Relaxed structures: P-3c1 Mg4Nb2O9(0001) on R-3c Ga2O3(0001)

1 cell of Mg4Nb2O9(0001) on 1 of Ga2O3(0001), with [2-1-10] along [1-210]; the film is strained by −3.0% and −3.0% in the plane and +2.1% along its normal. The learned potential PET-MAD placed the film on the substrate, for up to three pairs of terminations. DFT then relaxed up to 6 Å on each side of the interface, with the rest of the substrate held and the rest of the film rigid, and the same atoms of each slab alone.

The interface (16 Ga, 12 Mg, 6 Nb and 51 O atoms), relaxed in r2SCAN+rVV10:
85
Lattice="4.9855 0 0 -2.4927 4.3175 0 0 0 51.2" pbc="T T F"
Ga 0 2.878 6.841
O 1.554 0.06 6.975
O 4.155 1.317 6.976
O 1.766 2.94 6.974
Ga 2.492 1.438 7.864
Ga 4.985 0 8.218
O 3.268 0.106 9.214
O 0.952 1.434 9.215
O 3.258 2.776 9.214
Ga -0.001 2.879 10.071
Ga 2.493 1.44 10.634
O -0.756 1.568 11.465
O 1.513 2.878 11.465
O -0.756 4.188 11.465
Ga 0 0 12.289
Ga 0 2.878 12.877
O 3.473 0 13.702
O 0.756 1.31 13.702
O -1.736 3.008 13.702
Ga 2.493 1.439 14.526
Ga 0 0 15.114
O 1.736 0.129 15.938
O 4.005 1.439 15.938
O 1.736 2.749 15.938
Ga 0 2.878 16.763
Ga 2.493 1.439 17.351
O 0.756 1.568 18.169
O -1.512 2.878 18.169
O 0.757 4.188 18.169
Ga -2.492 4.317 18.982
Ga 0.001 2.878 19.589
O 1.518 0.008 20.398
O 4.22 1.309 20.397
O 1.742 3 20.399
Ga 2.494 1.44 21.241
Ga 0.001 0.001 21.796
O 3.267 0.102 22.634
O 0.949 1.439 22.634
O 3.265 2.778 22.635
Ga 0.001 2.879 23.391
Mg 2.494 1.44 23.997
O -0.71 1.535 24.951
O 1.521 2.934 24.951
O -0.807 4.167 24.951
Nb 0.001 0 25.784
Mg 0.001 2.879 26.433
O 3.52 0.005 27.298
O 0.739 1.268 27.298
O 3.223 3.045 27.298
Mg 2.494 1.439 28.169
Nb 0.001 0 28.815
O 1.685 0.116 29.654
O 4.045 1.401 29.654
O 1.752 2.801 29.654
Mg 0.002 2.879 30.654
Mg 2.494 1.439 31.061
O 0.743 1.516 32.06
O -1.548 2.917 32.059
O 0.81 4.203 32.061
Nb 0.002 0 32.897
Mg 0.002 2.878 33.554
O 1.464 0.006 34.413
O 4.25 1.264 34.413
O 1.769 3.047 34.414
Mg 2.494 1.439 35.281
Nb -2.491 4.317 35.929
O 3.303 0.115 36.767
O 0.942 1.4 36.77
O 3.234 2.802 36.772
Mg 0.001 2.879 37.768
Mg 2.494 1.439 38.177
O -0.743 1.515 39.177
O 1.551 2.919 39.175
O -0.807 4.202 39.175
Nb 0.002 0 40.018
Mg 0.001 2.878 40.641
O 3.507 0.002 41.532
O 0.741 1.278 41.532
O 3.23 3.035 41.53
Mg 2.494 1.438 42.491
Nb -2.491 4.315 43.032
O 1.644 0.139 43.904
O 4.043 1.348 43.907
O 1.795 2.821 43.901
Mg 0.002 2.875 44.366

The strained slab of P-3c1 Mg4Nb2O9(0001) alone (12 Mg, 6 Nb and 27 O atoms), relaxed in r2SCAN+rVV10:
45
Lattice="4.9855 0 0 -2.4927 4.3175 0 0 0 33.6" pbc="T T F"
Mg 2.494 1.439 6.88
O -0.692 1.491 7.311
O 1.548 2.972 7.31
O -0.854 4.171 7.312
Nb -2.492 4.317 8.187
Mg 0.001 2.878 8.713
O 0.742 1.286 9.682
O -1.748 3.034 9.682
O 1.011 4.316 9.681
Mg 2.494 1.44 10.572
Nb 0.002 0.001 11.194
O 1.686 0.116 12.04
O 4.046 1.402 12.039
O 1.753 2.801 12.039
Mg 0.003 2.879 13.039
Mg 2.495 1.44 13.446
O 0.744 1.517 14.445
O -1.548 2.918 14.444
O 0.811 4.204 14.447
Nb 0.003 0 15.282
Mg 0.003 2.879 15.94
O 1.465 0.006 16.799
O 4.251 1.264 16.798
O 1.77 3.048 16.799
Mg 2.495 1.439 17.667
Nb 0.002 0 18.315
O 3.304 0.116 19.152
O 0.943 1.4 19.155
O 3.235 2.803 19.157
Mg 0.002 2.879 20.154
Mg 2.494 1.44 20.562
O -0.742 1.515 21.562
O 1.552 2.92 21.56
O -0.806 4.202 21.56
Nb 0.003 0 22.404
Mg 0.002 2.879 23.026
O 3.508 0.002 23.917
O 0.742 1.279 23.918
O 3.231 3.035 23.915
Mg 2.495 1.438 24.876
Nb -2.49 4.316 25.417
O 1.645 0.139 26.289
O 4.044 1.349 26.292
O 1.796 2.822 26.286
Mg 0.003 2.876 26.752
